Relaxed structures from a DFT study of interstitial H near the interface of pseudomorphic Si0.5Ge0.5 on Si(001)

They can include metastable forms and reference structures, such as a clean host or a free molecule. Learned potentials proposed many of the starting structures, and made any amorphous part.

A periodic cell (Ge120HSi360, charge -1), relaxed in HSE06:
481
Lattice="12.174 12.174 0 -12.174 12.174 0 0 0 33.1968" pbc="T T T"
Si -0.584 1.819 0.675
Ge -1.83 5.472 0.667
Ge 1.833 6.67 0.717
Si -6.711 7.969 0.688
Si 5.463 7.969 0.688
Ge -3.059 9.164 0.703
Ge 9.114 9.165 0.703
Ge 0.627 10.311 0.701
Si -7.908 11.574 0.727
Si 4.267 11.574 0.727
Ge -4.267 12.771 0.691
Ge 7.907 12.772 0.691
Si -0.584 13.993 0.676
Si -9.131 15.196 0.732
Si 3.044 15.196 0.733
Si -5.503 16.441 0.671
Si 6.671 16.442 0.671
Ge -1.831 17.646 0.667
Ge 1.833 18.844 0.717
Ge 0.627 22.485 0.701
Ge 0.024 0.022 2.112
Ge -1.178 3.628 2.1
Si 2.412 4.815 2.112
Ge -6.102 6.113 2.052
Ge 6.072 6.112 2.051
Ge -2.388 7.319 2.131
Si 1.227 8.497 2.125
Si -7.282 9.766 2.096
Si 4.892 9.766 2.096
Si -3.697 10.963 2.127
Si 8.476 10.964 2.128
Ge 0.024 12.196 2.112
Si -8.523 13.382 2.112
Si 3.651 13.382 2.112
Ge -4.928 14.629 2.109
Ge 7.247 14.629 2.109
Ge -1.179 15.803 2.1
Si 2.412 16.989 2.112
Ge -2.389 19.493 2.131
Si 1.227 20.671 2.125
Si 0.626 4.258 3.521
Ge 4.227 5.476 3.499
Ge -4.277 6.732 3.527
Si -0.537 7.88 3.52
Ge -9.118 9.153 3.509
Ge 3.056 9.152 3.509
Si -5.495 10.366 3.511
Si 6.679 10.366 3.511
Ge -1.859 11.558 3.51
Ge 10.315 11.558 3.51
Si -10.311 12.791 3.515
Si 1.863 12.791 3.514
Si -6.733 13.965 3.518
Si 5.441 13.965 3.518
Ge -3.05 15.218 3.523
Ge 9.125 15.218 3.523
Si 0.625 16.433 3.521
Ge 4.228 17.65 3.499
Ge -4.278 18.906 3.527
Si -0.538 20.054 3.519
Ge 1.221 2.429 4.945
Si 0.024 6.065 4.888
Si 3.645 7.307 4.9
Si -4.891 8.567 4.895
Si 7.282 8.566 4.896
Ge -1.182 9.701 4.907
Si -9.708 11.008 4.905
Si 2.465 11.008 4.904
Si -6.097 12.173 4.899
Si 6.077 12.173 4.899
Ge 1.221 14.603 4.944
Ge -7.316 15.792 4.943
Ge 4.859 15.793 4.943
Si 0.022 18.24 4.886
Si 3.645 19.482 4.9
Ge -1.182 21.875 4.908
Ge -3.68 4.875 4.967
Ge -2.454 13.387 4.994
Ge 9.72 13.387 4.995
Ge -3.681 17.049 4.966
Ge -1.78 5.479 6.348
Ge 1.843 6.662 6.313
Ge -6.702 7.905 6.289
Ge 5.471 7.904 6.29
Ge -3.056 9.092 6.323
Ge 0.644 10.425 6.335
Si -7.91 11.601 6.277
Si 4.264 11.6 6.276
Si -4.332 12.793 6.329
Si 7.843 12.792 6.329
Ge -1.781 17.653 6.347
Ge 1.841 18.837 6.311
Ge -3.056 21.265 6.323
Ge 0.644 22.599 6.336
Si -0.601 1.817 6.378
Si 3.034 3.057 6.367
Si -0.601 13.991 6.377
Si 3.034 15.232 6.366
Si -5.493 16.391 6.355
Si 6.682 16.393 6.355
Si -1.183 3.627 7.727
Si 2.461 4.851 7.749
Ge 1.201 8.527 7.736
Ge -7.323 9.781 7.699
Ge 4.849 9.781 7.7
Ge -3.628 10.991 7.724
Ge 8.548 10.99 7.724
Ge -8.519 13.391 7.746
Ge 3.655 13.391 7.744
Si -4.918 14.589 7.718
Si 7.258 14.589 7.717
Si -1.185 15.801 7.726
Si 2.459 17.027 7.745
Ge 1.201 20.7 7.738
Si 0.006 0.043 7.788
Si -2.456 7.28 7.758
Si 0.005 12.217 7.787
Ge -6.097 18.223 7.752
Ge 6.08 18.226 7.753
Si -2.457 19.453 7.758
Si -4.253 6.693 9.124
Si -1.795 11.551 9.142
Si 10.379 11.551 9.142
Si 5.481 14.041 9.146
Ge -3.049 15.19 9.078
Ge 9.126 15.189 9.078
Si 4.24 17.619 9.149
Si -4.256 18.864 9.12
Ge 0.629 4.238 9.161
Si 4.242 5.441 9.155
Ge -0.649 7.906 9.181
Ge -9.139 9.155 9.18
Ge 3.033 9.153 9.182
Ge -5.478 10.374 9.154
Ge 6.697 10.371 9.151
Si -10.357 12.798 9.164
Si 1.817 12.797 9.161
Si -6.693 14.042 9.15
Ge 0.627 16.414 9.158
Ge -0.651 20.08 9.182
Ge -3.659 4.871 10.519
Si -9.771 11.002 10.535
Si 2.4 11.003 10.535
Si -7.347 15.814 10.541
Si 4.825 15.818 10.53
Ge -3.661 17.044 10.519
Si 1.266 2.417 10.578
Si 0.036 6.081 10.561
Ge 3.655 7.261 10.585
Ge -4.86 8.499 10.563
Ge 7.308 8.492 10.559
Si -1.262 9.756 10.553
Ge -6.073 12.241 10.583
Ge 6.107 12.241 10.578
Ge -2.44 13.357 10.553
Ge 9.739 13.358 10.554
Si 1.264 14.591 10.574
Si 0.035 18.252 10.563
Ge 3.66 19.438 10.582
Si -1.261 21.93 10.555
Ge -1.798 5.494 11.945
Ge 0.585 10.367 11.935
Ge 6.657 16.398 11.947
Ge -1.803 17.669 11.947
Ge 0.587 22.543 11.934
Ge -0.57 1.808 11.977
Si 3.049 3.05 11.969
Si 1.819 6.628 11.975
Si -6.681 7.884 11.969
Si 5.488 7.88 11.97
Si -3.051 9.187 11.96
Si 9.117 9.181 11.951
Ge -7.969 11.614 11.961
Ge 4.213 11.606 11.953
Si -4.242 12.797 12.014
Si 7.935 12.795 12.011
Ge -0.573 13.981 11.972
Si 3.05 15.224 11.959
Ge -5.511 16.395 11.957
Si 1.82 18.811 11.969
Ge 1.217 8.484 13.336
Ge -7.288 9.73 13.337
Ge 4.887 9.727 13.34
Si 8.555 10.973 13.347
Ge 1.218 20.661 13.339
Ge -1.197 3.667 13.414
Si 2.419 4.84 13.379
Ge 6.051 6.075 13.418
Ge -2.482 7.344 13.364
Si -3.615 10.984 13.358
Si -0.018 12.153 13.388
Si -8.549 13.436 13.372
Si 3.647 13.437 13.354
Si -4.848 14.598 13.383
Si 7.324 14.604 13.368
Ge -1.217 15.83 13.412
Si 2.435 17.023 13.364
Ge 6.058 18.251 13.414
Ge -2.483 19.519 13.366
Si 0.001 24.329 13.389
Si -3.078 3.077 14.748
Si 10.359 11.547 14.726
Ge 1.827 12.79 14.745
Si 0.653 4.225 14.8
Si 4.205 5.445 14.799
Si -4.264 6.66 14.794
Ge -0.63 7.948 14.804
Ge 3.062 9.073 14.793
Ge -5.442 10.382 14.771
Ge 6.731 10.385 14.771
Si -1.82 11.559 14.759
Ge -10.373 12.844 14.785
Ge -6.703 14.011 14.781
Ge 5.482 14.002 14.779
Si -3.079 15.24 14.781
Si 0.638 16.45 14.762
Si 4.212 17.626 14.796
Si -4.269 18.838 14.792
Ge -0.633 20.13 14.808
Ge 3.065 21.255 14.794
Ge 9.684 13.38 16.081
Si -3.653 4.86 16.169
Ge 0.02 6.062 16.18
Si 3.654 7.247 16.2
Ge -4.86 8.494 16.193
Ge 7.318 8.498 16.192
Si -1.236 9.786 16.19
Ge 2.435 10.946 16.203
Ge -9.731 10.965 16.186
Si -6.095 12.182 16.198
Si 6.08 12.178 16.208
Ge -2.452 13.394 16.161
Ge 1.222 14.642 16.195
Si -7.334 15.84 16.191
Si 4.868 15.846 16.176
Si -3.664 17.039 16.17
Ge 0.011 18.246 16.195
Si 3.654 19.424 16.198
Si -1.229 21.972 16.192
Ge 1.042 2.417 16.324
Si 3.025 3.042 17.547
Si -5.494 16.444 17.534
Si 6.693 16.443 17.538
Si -1.845 5.481 17.555
Si 1.846 6.693 17.586
Si -6.72 7.893 17.57
Si 5.456 7.893 17.567
Si -3.025 9.151 17.575
Si 0.574 10.352 17.573
Si -7.891 11.574 17.578
Si 4.281 11.565 17.574
Si -4.289 12.782 17.567
Si 7.901 12.78 17.556
Si -0.62 14.007 17.578
Si 3.084 15.226 17.574
Si -1.855 17.632 17.561
Si 1.851 18.862 17.589
Si -3.018 21.319 17.574
Si 0.601 22.515 17.568
Si -0.951 1.722 17.821
H 9.933 13.458 18.748
Si 2.458 4.863 18.93
Si -6.082 6.081 18.924
Si -2.431 7.311 18.916
Si 1.212 8.525 18.923
Si -7.307 9.734 18.922
Si 4.871 9.731 18.924
Si -3.662 10.965 18.928
Si 8.528 10.966 18.922
Si -0.007 12.182 18.931
Si -8.507 13.411 18.919
Si 3.668 13.391 18.928
Si -4.877 14.624 18.91
Si 7.311 14.618 18.904
Si -1.229 15.826 18.933
Si 2.452 17.036 18.939
Si -6.081 18.257 18.924
Si -2.421 19.477 18.916
Si 1.216 20.691 18.923
Si -1.228 3.726 18.972
Si 0.039 24.299 18.97
Si -3.05 3.055 20.286
Si 0.627 4.284 20.29
Si 4.271 5.479 20.291
Si -4.257 6.699 20.282
Si -0.606 7.905 20.286
Si -9.135 9.138 20.284
Si 3.04 9.137 20.282
Si -5.482 10.342 20.286
Si 6.705 10.34 20.277
Si -1.834 11.572 20.288
Si 10.353 11.563 20.287
Si -10.316 12.782 20.289
Si 1.831 12.787 20.279
Si -6.691 14.01 20.284
Si 5.493 14.011 20.279
Si -3.055 15.219 20.285
Si 0.61 16.432 20.282
Si 4.273 17.65 20.296
Si -4.253 18.876 20.276
Si -0.604 20.079 20.29
Si 1.216 2.436 21.636
Si 3.653 7.309 21.642
Si -4.868 8.521 21.644
Si 7.309 8.52 21.645
Si -1.219 9.738 21.637
Si 2.437 10.962 21.642
Si -6.088 12.177 21.638
Si 6.097 12.175 21.632
Si -2.443 13.395 21.647
Si 9.741 13.396 21.633
Si 1.217 14.607 21.642
Si -3.653 17.049 21.641
Si 0.006 18.256 21.645
Si 3.655 19.483 21.641
Si -1.229 21.906 21.648
Si -3.664 4.871 21.651
Si 0.008 6.092 21.658
Si -9.732 10.959 21.654
Si -7.301 15.829 21.651
Si 4.877 15.825 21.653
Si -0.612 1.828 22.998
Si 3.039 3.046 22.999
Si -1.83 5.48 23.002
Si 1.831 6.704 23.01
Si -6.694 7.915 23.004
Si 5.48 7.915 23
Si -3.042 9.129 23.003
Si 0.607 10.351 22.998
Si -7.908 11.566 23.008
Si 4.268 11.571 22.994
Si -4.265 12.78 23.004
Si 7.922 12.783 22.998
Si -0.611 14.002 23.001
Si 3.043 15.219 23.001
Si -5.475 16.439 23.006
Si 6.693 16.444 23.016
Si -1.824 17.651 23.002
Si 1.83 18.871 23.003
Si -3.042 21.293 23.012
Si 0.604 22.519 22.999
Si -0.002 0.001 24.356
Si -1.216 3.654 24.359
Si 2.436 4.871 24.361
Si -6.092 6.091 24.371
Si 6.087 6.09 24.363
Si -2.431 7.304 24.363
Si 1.218 8.53 24.364
Si -7.299 9.74 24.363
Si 4.872 9.743 24.356
Si -3.652 10.955 24.362
Si 8.522 10.955 24.359
Si -0.003 12.175 24.36
Si -8.522 13.395 24.359
Si 3.654 13.393 24.357
Si -4.868 14.609 24.362
Si 7.307 14.607 24.359
Si -1.217 15.827 24.363
Si 2.436 17.045 24.361
Si -2.436 19.471 24.369
Si 1.218 20.698 24.36
Si -3.041 3.042 25.719
Si 0.608 4.267 25.719
Si 4.261 5.477 25.72
Si -4.259 6.695 25.723
Si -0.608 7.918 25.723
Si -9.13 9.132 25.717
Si 3.047 9.137 25.716
Si -5.476 10.345 25.723
Si 6.697 10.347 25.718
Si -1.827 11.566 25.722
Si 10.347 11.566 25.719
Si -10.35 12.786 25.715
Si 1.827 12.787 25.715
Si -6.696 14.001 25.718
Si 5.48 14.001 25.716
Si -3.042 15.215 25.722
Si 0.609 16.44 25.72
Si 4.258 17.653 25.726
Si -4.261 18.864 25.726
Si -0.608 20.088 25.722
Si 1.218 2.44 27.076
Si -3.651 4.865 27.08
Si 0 6.091 27.082
Si 3.65 7.306 27.073
Si -4.868 8.519 27.082
Si 7.304 8.521 27.078
Si -1.218 9.742 27.084
Si -9.738 10.961 27.072
Si 2.437 10.963 27.073
Si -6.088 12.174 27.075
Si 6.086 12.174 27.075
Si -2.434 13.391 27.084
Si 9.741 13.391 27.081
Si 1.22 14.614 27.076
Si -7.302 15.825 27.079
Si 4.872 15.824 27.078
Si -3.653 17.037 27.084
Si 0 18.264 27.083
Si 3.647 19.48 27.078
Si -1.219 21.916 27.081
Si -0.604 1.828 28.437
Si 3.045 3.047 28.436
Si -1.826 5.477 28.44
Si 1.827 6.702 28.439
Si -6.699 7.906 28.433
Si 5.475 7.907 28.431
Si -3.047 9.133 28.444
Si 9.126 9.133 28.44
Si 0.614 10.355 28.434
Si -7.915 11.566 28.433
Si 4.261 11.568 28.434
Si -4.265 12.782 28.438
Si 7.909 12.783 28.436
Si -0.603 14.002 28.438
Si 3.046 15.221 28.437
Si -5.478 16.428 28.444
Si 6.697 16.429 28.441
Si -1.827 17.651 28.441
Si 1.825 18.876 28.443
Si 0.612 22.528 28.432
Si -1.213 3.651 29.799
Si 2.441 4.875 29.796
Si 6.08 6.082 29.795
Si -2.443 7.302 29.798
Si 1.219 8.533 29.795
Si -7.306 9.735 29.784
Si 4.868 9.735 29.783
Si -3.655 10.962 29.801
Si 8.518 10.962 29.799
Si -12.161 12.179 29.796
Si 0.014 12.179 29.798
Si -8.523 13.392 29.794
Si 3.651 13.393 29.795
Si -4.875 14.6 29.806
Si 7.3 14.602 29.803
Si -1.213 15.825 29.8
Si 2.441 17.049 29.797
Si 6.08 18.255 29.795
Si -2.444 19.477 29.797
Si 1.218 20.708 29.796
Si -0.612 7.919 31.142
Si -5.491 10.349 31.149
Si 6.683 10.349 31.148
Si -1.817 11.574 31.146
Si 10.356 11.574 31.145
Si -0.614 20.094 31.143
Si 0.621 4.254 31.153
Si 4.26 5.48 31.168
Si -4.275 6.695 31.156
Si -9.124 9.134 31.154
Si 3.05 9.135 31.154
Si -10.336 12.78 31.168
Si 1.839 12.781 31.169
Si -6.71 14.001 31.165
Si 5.466 14.002 31.164
Si -3.042 15.21 31.154
Si 9.132 15.21 31.154
Si 0.621 16.428 31.154
Si 4.261 17.654 31.169
Si -4.276 18.87 31.155
Si 1.238 2.435 32.529
Si -3.689 4.854 32.5
Si 0.007 6.091 32.481
Si 3.669 7.32 32.518
Si -4.897 8.523 32.508
Si 7.277 8.524 32.508
Si -1.219 9.747 32.493
Si -9.7 10.958 32.525
Si 2.475 10.958 32.526
Si -6.12 12.164 32.511
Si 6.055 12.164 32.51
Si -2.406 13.395 32.516
Si 9.768 13.395 32.515
Si 1.238 14.609 32.53
Si -7.33 15.821 32.535
Si 4.845 15.821 32.535
Si -3.69 17.028 32.5
Si 0.006 18.266 32.481
Si 3.669 19.494 32.518
Si -1.22 21.921 32.493
